Relaxed structures from a DFT study of interstitial C at the Si core of the basal 30° Shockley partial in SiC (P63mc)

They can include metastable forms and reference structures, such as a clean host or a free molecule. Learned potentials proposed many of the starting structures, and made any amorphous part.

The defect in the dipole's cell (C449Si448), relaxed in r2SCAN:
897
Lattice="19.1785 -20.1684 -0.681 18.2296 20.1684 0.7312 0 0 12.3107" pbc="T T T"
C 20.687 -0.312 0.031
Si 17.138 0.311 0.044
C 15.389 -0.33 0.096
Si 11.866 0.265 0.05
C 17.281 -17.955 0.165
Si 20.841 -17.332 0.182
C 20.892 -15.441 0.238
Si 19.119 -14.807 0.245
Si 19.103 -4.729 0.241
C 19.046 -2.834 0.173
C 24.435 -2.789 0.224
Si 15.487 -2.219 0.2
Si 20.813 -2.2 0.159
C 15.56 -15.431 0.26
C 13.81 -12.899 0.346
C 19.144 -12.912 0.281
C 24.504 -12.926 0.312
Si 15.59 -12.285 0.311
Si 20.929 -12.288 0.286
C 15.595 -10.402 0.318
C 20.934 -10.398 0.303
Si 17.372 -9.77 0.299
Si 22.715 -9.761 0.328
C 17.362 -7.879 0.288
C 22.705 -7.861 0.328
Si 15.583 -7.26 0.299
Si 20.918 -7.243 0.293
C 15.56 -5.376 0.276
C 20.894 -5.352 0.258
Si 13.78 -4.757 0.313
Si 24.473 -4.688 0.306
C 13.738 -2.864 0.279
Si 10.249 -2.32 0.336
Si 26.212 -2.119 0.262
C 10.26 -10.392 0.418
C 26.29 -10.402 0.389
Si 12.039 -9.774 0.368
C 12.034 -7.893 0.353
Si 10.254 -7.288 0.413
Si 26.286 -7.201 0.408
C 10.249 -5.416 0.419
C 26.283 -5.285 0.387
Si 28.071 -9.763 0.453
C 28.067 -7.849 0.479
Si 8.479 -4.787 0.492
Si 29.896 -4.688 0.541
C 8.486 -2.909 0.532
C 31.674 -5.345 0.589
C 29.953 -2.791 0.584
Si 5.001 -2.223 0.644
Si 8.668 0.247 0.59
C 3.223 -2.846 0.657
Si 31.771 -2.185 0.662
C 5.077 -0.329 0.743
C 31.965 -0.292 0.763
Si 3.331 0.312 0.768
Si 35.439 0.322 0.808
Si 30.256 0.371 0.81
C 3.43 2.202 0.864
Si 7.053 2.788 0.934
Si 33.754 2.85 0.927
C 8.848 2.114 0.988
C 30.234 2.27 0.963
C 7.092 4.685 0.993
Si 5.306 5.339 0.959
Si 32.028 5.382 1.042
Si 7.114 7.863 1.041
Si 28.507 3.01 1.085
C 28.507 4.854 1.127
Si 10.698 5.298 1.122
C 10.691 7.213 1.124
Si 26.715 5.42 1.235
C 26.711 7.297 1.227
Si 12.472 7.856 1.206
Si 28.491 7.904 1.159
C 12.465 9.757 1.216
Si 24.928 10.397 1.223
C 24.93 12.278 1.219
Si 12.472 12.928 1.245
C 24.981 2.281 1.3
C 12.497 4.685 1.26
C 23.177 4.76 1.326
Si 16.075 5.351 1.331
Si 21.4 5.376 1.349
C 16.052 7.248 1.285
C 21.383 7.267 1.311
Si 17.827 7.877 1.306
Si 23.155 7.895 1.285
C 17.818 9.767 1.291
C 23.151 9.774 1.263
Si 14.248 10.392 1.26
Si 19.597 10.399 1.29
C 14.253 12.294 1.278
C 19.605 12.293 1.295
Si 17.829 12.916 1.303
Si 23.16 12.906 1.266
C 17.855 14.806 1.331
C 23.176 14.789 1.296
Si 16.083 15.439 1.328
Si 21.412 15.43 1.331
C 14.338 2.19 1.429
C 19.698 2.216 1.442
Si 12.523 2.787 1.357
Si 17.912 2.838 1.437
Si 23.212 2.875 1.38
C 17.862 4.727 1.364
C 16.137 17.336 1.381
Si 17.929 17.964 1.402
Si 25.03 0.393 1.486
C 18.016 19.859 1.475
C 18.047 -0.322 1.589
C 23.309 -0.291 1.553
Si 14.448 0.298 1.608
Si 19.792 0.319 1.556
C 19.938 -17.959 1.705
Si 18.175 -17.328 1.718
C 16.388 -2.847 1.739
C 21.728 -2.821 1.719
Si 18.144 -2.211 1.699
Si 23.513 -2.178 1.744
C 12.659 -0.352 1.698
C 18.221 -15.439 1.776
Si 16.453 -14.804 1.803
Si 21.797 -14.814 1.788
C 16.475 -12.912 1.841
C 21.822 -12.915 1.823
Si 18.256 -12.288 1.825
Si 23.609 -12.292 1.849
C 18.261 -10.401 1.836
Si 20.04 -9.767 1.839
C 14.695 -7.881 1.846
C 20.03 -7.872 1.831
Si 18.248 -7.252 1.821
C 18.222 -5.365 1.789
C 23.58 -5.336 1.839
Si 16.439 -4.74 1.798
Si 21.783 -4.715 1.794
Si 12.826 -2.235 1.81
Si 12.929 -12.272 1.899
C 12.93 -10.397 1.898
C 23.611 -10.396 1.872
Si 14.705 -9.77 1.861
Si 25.395 -9.757 1.918
C 25.388 -7.846 1.93
Si 12.914 -7.267 1.881
Si 23.597 -7.227 1.873
C 12.893 -5.381 1.867
Si 11.113 -4.76 1.942
Si 27.185 -4.615 1.939
C 27.216 -2.659 1.862
Si 9.366 -9.778 1.968
C 9.364 -7.902 1.957
Si 7.591 -7.279 2.018
Si 28.962 -7.212 2.035
C 7.599 -5.404 2.042
C 11.065 -2.834 1.95
C 28.971 -5.303 2.05
Si 5.84 -4.752 2.1
Si 32.583 -4.719 2.15
Si 7.666 -2.261 2.114
Si 29.081 -2.114 2.128
C 5.878 -2.858 2.158
C 32.641 -2.82 2.207
Si 2.352 -2.209 2.207
Si 34.442 -2.2 2.248
C 7.829 -0.369 2.192
C 2.426 -0.314 2.283
C 29.528 -0.274 2.332
C 34.554 -0.305 2.338
Si 0.675 0.319 2.301
Si 6.029 0.287 2.272
Si 27.939 0.608 2.31
Si 32.806 0.33 2.36
C 6.128 2.174 2.439
Si 4.348 2.82 2.421
C 32.866 2.222 2.46
Si 31.117 2.87 2.521
C 4.398 4.713 2.481
C 27.666 2.42 2.629
Si 9.782 2.727 2.619
C 9.792 4.646 2.625
C 31.137 4.757 2.585
Si 8.002 5.311 2.557
C 8.01 7.223 2.584
Si 29.382 5.426 2.669
C 29.383 7.299 2.69
Si 9.793 7.852 2.653
C 9.788 9.758 2.68
Si 11.569 10.397 2.745
Si 25.866 2.887 2.81
C 25.834 4.775 2.795
Si 13.394 5.33 2.801
Si 24.059 5.39 2.847
C 13.375 7.232 2.761
C 24.047 7.277 2.82
Si 15.154 7.868 2.811
Si 20.493 7.885 2.847
Si 25.82 7.9 2.773
C 15.144 9.761 2.805
C 20.486 9.771 2.828
C 25.817 9.774 2.754
Si 16.926 10.396 2.827
Si 22.263 10.4 2.807
C 11.568 12.307 2.769
C 16.933 12.293 2.838
C 22.269 12.289 2.807
Si 15.153 12.918 2.826
Si 20.497 12.914 2.835
C 11.606 2.136 2.899
C 22.347 2.232 2.945
C 15.189 4.714 2.871
C 20.524 4.737 2.9
Si 18.742 5.362 2.895
C 18.72 7.256 2.852
C 15.18 14.811 2.853
C 20.519 14.801 2.864
Si 18.751 15.436 2.88
C 18.798 17.33 2.934
C 17.032 2.206 2.986
Si 15.236 2.825 2.957
Si 20.569 2.848 2.966
C 15.398 -0.335 3.14
C 20.677 -0.313 3.118
C 25.674 -0.257 3.085
Si 17.142 0.31 3.102
Si 22.419 0.334 3.08
C 17.281 -17.957 3.248
Si 20.807 -2.204 3.236
Si 20.843 -17.332 3.258
C 15.56 -15.434 3.341
C 20.893 -15.442 3.315
Si 19.119 -14.808 3.322
C 20.892 -5.357 3.335
Si 19.102 -4.73 3.319
C 13.739 -2.868 3.335
C 19.041 -2.836 3.253
C 24.446 -2.807 3.313
Si 15.488 -2.223 3.265
Si 11.79 0.254 3.298
C 13.811 -12.903 3.426
C 19.144 -12.913 3.358
C 24.502 -12.923 3.389
Si 15.59 -12.287 3.388
Si 20.929 -12.289 3.363
C 15.594 -10.403 3.393
C 20.933 -10.398 3.38
Si 12.038 -9.776 3.444
Si 17.371 -9.771 3.376
Si 22.715 -9.763 3.405
C 12.034 -7.895 3.43
C 17.362 -7.88 3.364
C 22.705 -7.864 3.405
Si 15.583 -7.261 3.377
Si 20.918 -7.245 3.37
C 15.561 -5.377 3.35
Si 13.781 -4.759 3.385
Si 24.473 -4.683 3.386
Si 26.302 -2.018 3.381
C 10.259 -10.395 3.498
C 26.289 -10.403 3.465
Si 28.071 -9.765 3.529
Si 10.254 -7.289 3.482
Si 26.285 -7.205 3.478
C 10.248 -5.419 3.49
C 26.28 -5.297 3.458
C 28.067 -7.853 3.555
Si 8.477 -4.793 3.581
Si 29.89 -4.694 3.62
C 8.474 -2.919 3.643
Si 10.228 -2.318 3.596
C 27.114 -0.202 3.635
C 31.673 -5.345 3.668
C 3.223 -2.845 3.729
C 29.943 -2.798 3.676
Si 5.002 -2.223 3.713
Si 31.763 -2.187 3.756
C 5.087 -0.328 3.786
Si 3.335 0.311 3.825
Si 8.595 0.262 3.839
C 31.943 -0.297 3.905
Si 30.211 0.345 3.942
Si 35.438 0.321 3.897
C 3.433 2.202 3.939
Si 7.039 2.803 4.019
Si 33.753 2.846 4.011
Si 5.303 5.344 4.037
C 8.813 2.138 4.084
C 30.239 2.243 4.065
C 7.084 4.695 4.072
Si 32.027 5.377 4.123
Si 7.113 7.862 4.118
C 10.218 -0.508 4.16
Si 28.505 2.943 4.177
C 28.5 4.809 4.223
Si 10.7 5.298 4.196
C 10.691 7.213 4.2
Si 28.49 7.901 4.241
C 12.502 4.689 4.331
Si 26.718 5.406 4.309
C 26.713 7.287 4.303
Si 12.473 7.855 4.283
C 12.465 9.755 4.292
C 23.152 9.773 4.34
Si 14.248 10.392 4.337
Si 24.928 10.396 4.3
C 24.931 12.278 4.296
Si 12.472 12.927 4.322
Si 23.16 12.907 4.341
C 24.98 2.256 4.401
Si 12.536 2.797 4.428
C 17.861 4.726 4.442
C 23.179 4.754 4.404
Si 16.074 5.349 4.409
Si 21.402 5.374 4.425
C 16.051 7.246 4.363
C 21.384 7.265 4.388
Si 17.827 7.877 4.383
Si 23.156 7.892 4.361
C 17.818 9.766 4.369
Si 19.597 10.399 4.368
C 14.254 12.294 4.355
C 19.604 12.292 4.374
Si 17.829 12.915 4.382
C 17.855 14.805 4.41
C 23.176 14.79 4.369
Si 16.083 15.439 4.407
Si 21.412 15.43 4.406
C 14.354 2.192 4.501
C 19.696 2.215 4.522
Si 17.909 2.835 4.516
Si 23.212 2.87 4.46
C 16.138 17.334 4.464
Si 17.928 17.963 4.483
Si 19.783 0.319 4.641
Si 24.935 0.367 4.597
C 18.015 19.858 4.561
C 18.03 -0.321 4.673
C 23.243 -0.305 4.683
Si 14.533 0.297 4.67
C 19.942 -17.96 4.783
Si 18.178 -17.329 4.797
C 16.377 -2.844 4.819
C 21.714 -2.83 4.798
Si 18.136 -2.211 4.778
Si 23.49 -2.195 4.793
C 12.845 -0.367 4.755
C 18.223 -15.439 4.855
Si 16.455 -14.803 4.881
Si 21.794 -14.81 4.866
C 16.475 -12.911 4.918
C 21.82 -12.913 4.901
Si 18.256 -12.288 4.902
Si 23.609 -12.293 4.927
C 18.261 -10.401 4.914
Si 14.709 -9.778 4.938
Si 20.04 -9.767 4.917
C 14.705 -7.895 4.924
C 20.029 -7.872 4.91
Si 18.246 -7.253 4.899
C 12.927 -5.421 4.945
C 18.219 -5.365 4.867
C 23.575 -5.346 4.918
Si 16.434 -4.739 4.876
Si 21.778 -4.722 4.87
Si 12.871 -2.262 4.884
Si 12.927 -12.277 4.977
C 12.929 -10.399 4.975
C 23.611 -10.397 4.95
Si 9.367 -9.774 5.046
Si 25.395 -9.76 4.995
C 9.366 -7.894 5.036
C 25.388 -7.851 5.006
Si 12.93 -7.288 4.958
Si 23.596 -7.233 4.95
Si 11.153 -4.839 5.016
Si 27.182 -4.677 5.019
C 11.166 -3.01 5.019
C 27.203 -2.792 4.977
Si 7.589 -7.281 5.097
Si 28.967 -7.227 5.113
C 7.591 -5.408 5.122
C 28.977 -5.328 5.13
Si 5.83 -4.758 5.178
Si 32.583 -4.723 5.229
C 5.845 -2.872 5.237
Si 7.603 -2.253 5.195
Si 29.026 -2.166 5.199
C 32.641 -2.828 5.291
Si 2.36 -2.21 5.285
Si 34.44 -2.202 5.33
C 7.617 -0.359 5.292
Si 27.533 0.419 5.315
C 2.446 -0.314 5.36
C 29.244 -0.282 5.443
C 34.549 -0.307 5.429
Si 0.685 0.317 5.38
Si 5.932 0.303 5.362
Si 32.801 0.328 5.454
C 6.104 2.188 5.519
C 32.866 2.22 5.547
Si 4.338 2.832 5.501
Si 31.117 2.866 5.602
C 4.392 4.721 5.559
Si 8.004 5.311 5.634
C 27.605 2.282 5.707
Si 9.8 2.741 5.686
C 9.797 4.653 5.701
C 31.137 4.751 5.668
Si 29.377 5.408 5.747
C 8.009 7.222 5.662
Si 9.794 7.85 5.73
C 13.373 7.23 5.839
C 29.38 7.286 5.77
Si 25.821 7.897 5.848
C 9.788 9.756 5.758
C 25.818 9.773 5.831
Si 11.57 10.393 5.822
C 11.572 12.299 5.847
C 10.244 -0.517 5.899
Si 25.854 2.902 5.889
C 25.833 4.778 5.871
Si 13.392 5.327 5.882
Si 24.057 5.391 5.923
C 18.721 7.256 5.929
C 24.047 7.276 5.898
Si 15.153 7.867 5.889
Si 20.494 7.885 5.924
C 15.143 9.76 5.883
C 20.487 9.77 5.906
Si 16.925 10.395 5.905
Si 22.264 10.4 5.884
C 16.933 12.291 5.916
C 22.27 12.289 5.884
Si 15.154 12.916 5.903
Si 20.497 12.914 5.912
C 15.181 14.808 5.932
C 20.521 14.801 5.941
C 11.637 2.154 5.958
C 22.344 2.231 6.028
Si 15.231 2.824 6.037
Si 20.567 2.849 6.045
C 15.187 4.714 5.952
C 20.524 4.738 5.977
Si 18.743 5.362 5.972
Si 18.753 15.436 5.958
C 18.803 17.33 6.012
C 17.029 2.207 6.068
C 20.668 -0.314 6.214
C 25.998 -0.279 6.158
Si 11.866 0.265 6.205
Si 17.136 0.311 6.202
Si 22.402 0.335 6.183
C 17.282 -17.956 6.327
Si 20.843 -17.331 6.337
C 19.04 -2.837 6.331
Si 20.804 -2.203 6.314
C 15.388 -0.331 6.252
C 15.562 -15.432 6.419
C 20.893 -15.441 6.393
Si 19.121 -14.806 6.4
C 19.145 -12.912 6.436
Si 20.929 -12.289 6.441
C 17.362 -7.879 6.443
Si 20.918 -7.245 6.449
C 15.56 -5.377 6.431
C 20.891 -5.356 6.415
Si 19.1 -4.731 6.396
C 13.738 -2.864 6.434
C 24.427 -2.807 6.377
Si 15.487 -2.22 6.356
Si 26.214 -2.158 6.401
C 13.812 -12.904 6.503
C 24.503 -12.927 6.467
Si 15.59 -12.286 6.467
C 15.594 -10.403 6.473
C 20.933 -10.399 6.458
C 26.288 -10.404 6.544
Si 12.037 -9.776 6.523
Si 17.371 -9.771 6.455
Si 22.715 -9.764 6.484
C 12.033 -7.895 6.508
C 22.704 -7.865 6.485
Si 15.582 -7.261 6.455
C 26.272 -5.325 6.542
Si 13.78 -4.757 6.468
Si 24.468 -4.705 6.455
Si 10.249 -2.32 6.491
C 10.258 -10.396 6.574
Si 28.072 -9.769 6.608
C 28.067 -7.859 6.635
Si 10.253 -7.288 6.568
Si 26.28 -7.223 6.561
C 10.249 -5.416 6.574
Si 8.479 -4.787 6.647
C 31.673 -5.35 6.746
Si 29.891 -4.704 6.694
C 8.486 -2.909 6.687
C 29.938 -2.804 6.749
Si 8.668 0.247 6.744
C 3.224 -2.846 6.812
Si 5.002 -2.223 6.799
Si 31.751 -2.193 6.829
C 5.079 -0.329 6.897
Si 3.333 0.312 6.923
C 31.865 -0.295 6.966
Si 35.438 0.321 6.975
Si 30.119 0.357 6.981
C 3.432 2.202 7.019
C 8.848 2.114 7.143
C 30.217 2.237 7.139
Si 7.053 2.788 7.089
Si 33.754 2.849 7.089
C 7.092 4.685 7.148
Si 5.306 5.339 7.114
Si 28.483 2.896 7.225
Si 32.028 5.377 7.199
Si 7.113 7.861 7.196
C 28.482 4.771 7.293
Si 10.698 5.298 7.277
C 10.69 7.213 7.279
Si 28.489 7.9 7.315
C 12.497 4.685 7.415
Si 26.713 5.404 7.385
C 16.052 7.247 7.44
C 26.713 7.284 7.381
Si 12.472 7.854 7.362
Si 23.156 7.893 7.438
C 12.465 9.754 7.371
C 17.818 9.766 7.446
C 23.151 9.773 7.417
Si 14.249 10.391 7.415
Si 19.597 10.399 7.445
Si 24.928 10.395 7.377
C 14.254 12.292 7.433
C 24.93 12.277 7.374
Si 12.472 12.923 7.4
Si 23.16 12.906 7.42
C 24.993 2.258 7.475
Si 12.522 2.787 7.512
Si 23.213 2.867 7.537
C 17.862 4.728 7.519
C 23.182 4.753 7.481
Si 16.075 5.351 7.487
Si 21.402 5.373 7.502
C 21.385 7.264 7.466
Si 17.827 7.877 7.461
C 19.605 12.292 7.451
Si 17.829 12.915 7.459
C 17.855 14.804 7.487
C 23.176 14.789 7.451
Si 16.084 15.437 7.485
Si 21.413 15.429 7.486
C 16.139 17.332 7.542
Si 25.089 0.374 7.63
C 14.337 2.19 7.584
C 19.695 2.217 7.6
Si 17.91 2.839 7.594
Si 17.929 17.963 7.561
C 18.016 19.859 7.638
C 23.356 -0.294 7.732
Si 19.782 0.32 7.723
C 18.041 -0.322 7.752
Si 14.446 0.298 7.764
C 19.941 -17.958 7.86
Si 18.18 -17.325 7.873
C 18.224 -15.436 7.931
Si 21.798 -14.814 7.943
C 18.222 -5.365 7.946
Si 21.778 -4.719 7.948
C 16.386 -2.848 7.896
C 21.725 -2.821 7.875
Si 18.141 -2.211 7.857
Si 23.499 -2.186 7.875
C 12.658 -0.352 7.853
Si 16.457 -14.8 7.957
C 16.477 -12.909 7.995
C 21.822 -12.916 7.978
Si 18.257 -12.287 7.98
Si 23.609 -12.294 8.004
C 18.262 -10.4 7.992
C 23.61 -10.398 8.028
Si 14.704 -9.772 8.016
Si 20.041 -9.767 7.995
C 14.694 -7.882 8.001
C 20.03 -7.872 7.988
Si 12.913 -7.267 8.036
Si 18.247 -7.253 7.977
Si 23.596 -7.233 8.03
C 12.893 -5.381 8.023
C 23.577 -5.338 7.997
Si 16.438 -4.74 7.954
C 27.189 -2.743 8.015
Si 12.825 -2.235 7.965
Si 12.926 -12.277 8.051
C 12.928 -10.4 8.052
Si 9.365 -9.777 8.121
Si 25.394 -9.763 8.076
C 9.363 -7.901 8.112
C 25.385 -7.855 8.09
Si 11.113 -4.76 8.097
Si 27.181 -4.673 8.079
C 11.065 -2.834 8.105
Si 7.59 -7.279 8.172
Si 28.964 -7.227 8.19
C 7.599 -5.403 8.197
C 28.973 -5.321 8.207
Si 5.84 -4.752 8.255
Si 32.583 -4.722 8.304
C 5.878 -2.858 8.313
Si 7.666 -2.261 8.269
Si 29.019 -2.182 8.271
C 7.829 -0.369 8.348
C 32.637 -2.824 8.364
Si 2.354 -2.21 8.362
Si 34.438 -2.202 8.404
C 2.43 -0.315 8.438
Si 6.03 0.286 8.427
C 29.164 -0.275 8.495
C 34.527 -0.305 8.495
Si 0.682 0.32 8.456
Si 32.769 0.333 8.512
C 6.129 2.174 8.595
C 32.854 2.222 8.618
Si 4.349 2.82 8.577
C 4.398 4.713 8.636
Si 31.105 2.868 8.676
C 31.133 4.751 8.74
Si 8.002 5.31 8.713
C 8.009 7.222 8.74
C 27.593 2.324 8.825
Si 9.781 2.727 8.774
C 9.792 4.646 8.78
Si 29.371 5.401 8.815
C 29.378 7.281 8.839
Si 9.793 7.85 8.809
C 9.788 9.755 8.837
Si 27.6 0.529 8.854
C 13.375 7.232 8.916
Si 25.82 7.899 8.925
C 25.817 9.773 8.907
Si 11.57 10.393 8.9
C 11.57 12.301 8.925
Si 25.822 2.921 8.984
C 15.189 4.715 9.027
C 25.828 4.786 8.951
Si 13.394 5.33 8.957
Si 24.051 5.396 9.002
C 18.721 7.256 9.007
C 24.045 7.279 8.976
Si 15.153 7.867 8.967
Si 20.493 7.885 9.002
C 15.144 9.761 8.961
C 20.487 9.77 8.983
Si 16.926 10.395 8.982
Si 22.263 10.4 8.961
C 16.933 12.292 8.993
C 22.269 12.288 8.962
Si 15.153 12.916 8.981
Si 20.497 12.913 8.99
C 15.18 14.808 9.009
C 20.52 14.8 9.019
Si 18.753 15.435 9.035
C 11.606 2.136 9.054
C 17.03 2.207 9.142
C 22.35 2.231 9.1
Si 15.234 2.825 9.112
Si 20.568 2.848 9.121
C 20.525 4.737 9.055
Si 18.743 5.362 9.05
C 18.802 17.328 9.089
C 26.041 -0.268 9.245
Si 22.441 0.337 9.238
C 15.394 -0.335 9.297
C 20.693 -0.31 9.274
Si 17.137 0.311 9.26
C 17.283 -17.953 9.398
Si 20.845 -17.332 9.413
C 19.045 -2.833 9.409
Si 15.486 -2.223 9.421
Si 20.81 -2.199 9.392
C 15.563 -15.428 9.491
C 20.894 -15.441 9.471
Si 19.121 -14.806 9.477
C 19.145 -12.912 9.514
C 24.502 -12.923 9.545
Si 15.591 -12.284 9.541
Si 20.93 -12.288 9.519
C 15.595 -10.402 9.548
C 20.934 -10.398 9.536
Si 17.372 -9.77 9.531
C 17.362 -7.879 9.519
Si 15.583 -7.261 9.532
Si 20.918 -7.243 9.527
C 15.56 -5.377 9.506
C 20.893 -5.353 9.493
Si 13.781 -4.759 9.541
Si 19.101 -4.729 9.475
Si 24.473 -4.696 9.535
C 13.738 -2.868 9.491
C 24.44 -2.791 9.454
Si 26.23 -2.159 9.494
Si 11.79 0.254 9.454
C 13.812 -12.899 9.577
C 10.259 -10.392 9.649
C 26.289 -10.404 9.623
Si 12.038 -9.775 9.598
Si 22.715 -9.763 9.562
C 12.034 -7.894 9.585
C 22.705 -7.862 9.564
Si 10.253 -7.289 9.636
Si 26.283 -7.214 9.638
C 10.248 -5.418 9.645
C 26.279 -5.303 9.615
Si 28.071 -9.767 9.686
C 28.067 -7.855 9.713
Si 8.477 -4.793 9.736
C 31.67 -5.345 9.822
Si 29.889 -4.696 9.774
C 8.474 -2.919 9.798
C 29.928 -2.788 9.823
Si 10.228 -2.318 9.752
C 3.224 -2.846 9.884
Si 5.003 -2.223 9.869
Si 31.748 -2.191 9.902
C 5.088 -0.328 9.941
C 31.851 -0.29 10.031
Si 3.337 0.312 9.98
Si 8.595 0.262 9.994
Si 35.443 0.324 10.038
Si 30.108 0.373 10.105
C 3.434 2.202 10.094
C 8.813 2.138 10.239
C 30.208 2.253 10.216
Si 7.039 2.803 10.174
Si 33.756 2.854 10.158
C 7.084 4.695 10.228
Si 5.303 5.344 10.193
C 10.218 -0.508 10.316
Si 32.03 5.384 10.271
Si 7.113 7.861 10.275
Si 28.48 2.935 10.362
C 28.486 4.798 10.371
Si 10.7 5.298 10.352
C 10.691 7.213 10.356
Si 12.473 7.854 10.439
Si 28.49 7.906 10.388
C 12.465 9.755 10.449
C 12.502 4.689 10.487
Si 26.711 5.418 10.467
C 16.051 7.247 10.518
C 21.384 7.266 10.544
C 26.713 7.294 10.458
Si 17.827 7.877 10.538
Si 23.154 7.896 10.516
C 17.818 9.766 10.524
C 23.151 9.775 10.495
Si 14.248 10.392 10.493
Si 19.597 10.399 10.523
Si 24.928 10.397 10.454
C 14.253 12.293 10.511
C 19.605 12.292 10.529
C 24.931 12.279 10.45
Si 12.471 12.926 10.477
Si 17.829 12.915 10.537
Si 23.16 12.907 10.496
C 23.176 14.79 10.524
C 24.985 2.263 10.553
Si 12.535 2.797 10.584
Si 23.209 2.869 10.618
C 17.861 4.726 10.597
C 23.18 4.756 10.56
Si 16.074 5.35 10.565
Si 21.401 5.375 10.581
C 17.856 14.804 10.565
Si 16.085 15.438 10.561
Si 21.413 15.43 10.561
C 16.141 17.333 10.614
Si 17.931 17.963 10.635
Si 25.078 0.377 10.732
C 14.353 2.192 10.657
C 19.696 2.216 10.675
Si 17.909 2.836 10.671
C 18.019 19.859 10.709
C 18.031 -0.32 10.825
C 23.347 -0.289 10.787
Si 14.531 0.298 10.826
Si 19.786 0.32 10.791
C 19.942 -17.959 10.937
Si 18.178 -17.327 10.949
Si 18.138 -2.209 10.934
C 12.843 -0.367 10.911
C 18.223 -15.438 11.009
Si 16.455 -14.801 11.035
Si 21.794 -14.81 11.022
C 18.219 -5.364 11.023
Si 16.434 -4.738 11.032
Si 21.781 -4.716 11.026
C 16.378 -2.843 10.974
C 21.729 -2.819 10.95
Si 12.871 -2.262 11.039
Si 23.501 -2.177 10.959
C 16.475 -12.909 11.073
C 21.82 -12.913 11.056
Si 12.93 -12.269 11.128
Si 18.256 -12.287 11.058
Si 23.609 -12.292 11.083
C 12.931 -10.394 11.13
C 18.261 -10.4 11.069
C 23.612 -10.395 11.106
Si 14.71 -9.775 11.093
Si 20.04 -9.766 11.073
C 14.706 -7.893 11.079
C 20.029 -7.871 11.066
Si 12.931 -7.287 11.114
Si 18.246 -7.252 11.054
Si 23.597 -7.228 11.107
C 12.926 -5.42 11.1
C 23.581 -5.332 11.073
C 27.195 -2.724 11.097
Si 9.368 -9.773 11.2
Si 25.395 -9.757 11.154
C 9.366 -7.894 11.19
C 25.389 -7.844 11.167
Si 11.153 -4.839 11.172
Si 27.186 -4.656 11.164
C 11.165 -3.01 11.175
Si 7.589 -7.28 11.252
Si 28.965 -7.22 11.268
C 7.591 -5.408 11.277
C 28.974 -5.314 11.285
Si 5.83 -4.758 11.334
Si 32.584 -4.721 11.38
C 5.845 -2.872 11.393
C 32.644 -2.824 11.431
Si 7.603 -2.253 11.351
Si 2.36 -2.209 11.439
Si 29.03 -2.148 11.367
C 7.616 -0.359 11.448
Si 34.444 -2.2 11.474
C 2.447 -0.314 11.514
Si 0.686 0.318 11.531
Si 5.932 0.303 11.518
C 29.18 -0.251 11.606
C 34.554 -0.304 11.552
Si 32.812 0.34 11.565
C 6.104 2.188 11.675
C 32.865 2.23 11.684
Si 4.338 2.832 11.657
Si 31.12 2.885 11.747
C 4.392 4.721 11.715
Si 9.8 2.741 11.842
C 31.139 4.766 11.81
Si 8.004 5.311 11.79
C 8.01 7.223 11.818
C 27.592 2.374 11.903
C 9.797 4.653 11.857
Si 29.384 5.434 11.887
C 29.383 7.304 11.911
Si 9.794 7.851 11.887
C 9.788 9.757 11.915
C 25.826 4.803 12.026
Si 13.392 5.327 12.038
C 13.374 7.231 11.995
Si 15.153 7.867 12.045
Si 25.819 7.903 12.005
C 15.144 9.761 12.039
C 25.818 9.777 11.985
Si 11.569 10.395 11.978
Si 22.264 10.401 12.04
C 11.57 12.304 12.003
C 22.27 12.29 12.04
C 10.243 -0.517 12.055
C 11.636 2.154 12.114
Si 25.832 2.938 12.054
C 15.188 4.714 12.107
C 20.524 4.738 12.133
Si 18.743 5.362 12.128
Si 24.05 5.402 12.081
C 18.721 7.257 12.084
C 24.043 7.285 12.053
Si 20.493 7.886 12.08
C 20.487 9.771 12.061
Si 16.925 10.395 12.06
C 16.933 12.292 12.071
Si 15.153 12.916 12.059
Si 20.497 12.914 12.068
C 15.181 14.809 12.085
C 20.521 14.801 12.097
Si 18.753 15.436 12.112
C 17.03 2.207 12.223
C 22.346 2.231 12.177
Si 15.232 2.824 12.193
Si 20.569 2.849 12.198
C 18.804 17.331 12.166
C 25.953 -0.261 12.265
Si 22.431 0.334 12.308
Si 27.612 0.553 12.305
